Relaxed structures: In0.5Ga0.5As/In0.625Ga0.375As0.625Sb0.375 on InP(001)

Each layer is strained to the substrate's lattice, and an alloy is one quasirandom cell.

Bulk In0.625Ga0.375As0.625Sb0.375, strained in its (001) plane (10 As, 6 Ga, 10 In and 6 Sb atoms), relaxed in r2SCAN+rVV10:
32
Lattice="8.3226 0 0 0 8.3226 0 0 0 12.5962" pbc="T T T"
In 0.044 0.076 0.802
Ga 8.281 4.124 0.912
In 4.081 8.26 0.938
Ga 4.206 4.198 1.014
As 2.05 4.23 2.306
As 6.276 4.136 2.411
As 2.016 8.244 2.494
Sb 6.272 0.025 2.574
Ga 1.969 6.191 3.82
In 2.082 2.121 3.938
Ga 6.341 6.1 3.888
Ga 6.246 2.222 3.98
As 0 6.175 5.308
Sb 4.15 6.194 5.317
As 4.276 2.144 5.42
As 8.214 2.128 5.418
In 8.211 8.28 6.886
In 4.306 0.069 7.002
In 8.289 4.188 7.011
In 4.196 4.109 7.123
Sb 2.057 0.055 8.593
As 2.045 4.106 8.554
As 6.279 4.23 8.693
As 6.297 8.245 8.712
Ga 6.258 6.217 10.126
In 6.325 2.095 10.241
In 2.096 6.118 10.157
In 1.973 2.213 10.315
Sb 4.27 6.121 11.828
Sb 8.241 6.141 11.823
Sb 4.159 2.18 11.972
As 8.299 2.228 11.963

A superlattice of the two layers (40 As, 23 Ga, 25 In and 8 Sb atoms), relaxed in r2SCAN:
96
Lattice="8.3226 0 0 0 8.3226 0 0 0 36.4411" pbc="T T T"
Ga 4.203 0.043 0.592
Ga 4.168 4.122 0.645
Ga 8.314 4.188 0.585
In 8.295 8.294 0.553
As 2.067 4.148 1.947
As 2.186 0.023 1.995
As 6.251 4.248 2.011
As 6.148 8.235 2.102
In 2.121 6.224 3.538
Ga 6.202 6.205 3.524
In 2.108 2.109 3.58
In 6.225 2.113 3.567
As 8.213 6.245 4.948
As 0.002 2.071 5.111
As 4.272 6.143 5.07
As 4.17 2.188 5.198
Ga 4.205 4.205 6.609
In 8.289 4.208 6.607
In 4.2 8.289 6.611
In 8.278 8.269 6.617
As 2.191 4.27 8.037
As 6.139 4.168 8.15
As 2.081 8.212 8.144
As 6.236 0.003 8.257
In 2.118 2.109 9.561
Ga 6.202 2.112 9.579
Ga 2.123 6.21 9.553
Ga 6.209 6.22 9.564
As 0 6.149 10.876
As 8.216 2.177 10.981
As 4.17 6.252 10.992
As 4.267 2.065 11.102
Ga 4.201 4.196 12.389
Ga 8.274 4.199 12.372
In 8.291 8.29 12.425
Ga 4.202 8.281 12.463
As 2.075 4.169 13.656
As 6.237 4.262 13.819
As 2.176 8.322 13.862
As 6.156 8.212 13.984
In 2.116 2.17 15.335
In 2.091 6.159 15.348
In 6.207 2.134 15.386
Ga 6.225 6.173 15.389
As 8.233 6.123 16.837
As 0.02 2.208 16.9
As 4.243 6.098 16.869
As 4.137 2.203 16.994
In 0.032 8.316 18.287
In 4.102 8.271 18.345
Ga 4.178 4.194 18.443
Ga 8.299 4.172 18.382
As 2.054 4.241 19.787
As 6.262 4.147 19.856
As 2.043 8.231 19.94
Sb 6.253 0.019 20.047
Ga 1.985 6.199 21.304
In 2.08 2.112 21.399
Ga 6.245 2.229 21.446
Ga 6.321 6.094 21.368
Sb 4.147 6.194 22.826
As 8.319 6.176 22.785
As 4.272 2.147 22.901
As 8.214 2.128 22.894
In 8.213 8.28 24.38
In 4.303 0.077 24.506
In 8.288 4.187 24.505
In 4.19 4.103 24.63
Sb 2.053 0.058 26.107
As 2.038 4.105 26.074
As 6.279 4.227 26.205
As 6.3 8.248 26.218
Ga 6.258 6.221 27.647
In 2.09 6.121 27.686
In 6.321 2.092 27.765
In 1.969 2.212 27.848
Sb 4.271 6.129 29.362
Sb 8.233 6.143 29.368
Sb 4.16 2.166 29.513
As 8.29 2.226 29.501
In 0.04 0.082 30.957
Ga 8.27 4.119 31.062
Ga 4.213 4.197 31.143
In 4.085 8.254 31.104
As 2.061 4.228 32.433
As 6.26 4.133 32.584
As 2.01 8.249 32.66
Sb 6.279 0.034 32.757
Ga 1.977 6.173 33.965
In 2.1 2.143 34.096
Ga 6.348 6.102 34.071
Ga 6.229 2.225 34.191
As 0.026 6.111 35.484
Sb 4.142 6.205 35.499
As 8.241 2.208 35.591
As 4.248 2.121 35.664
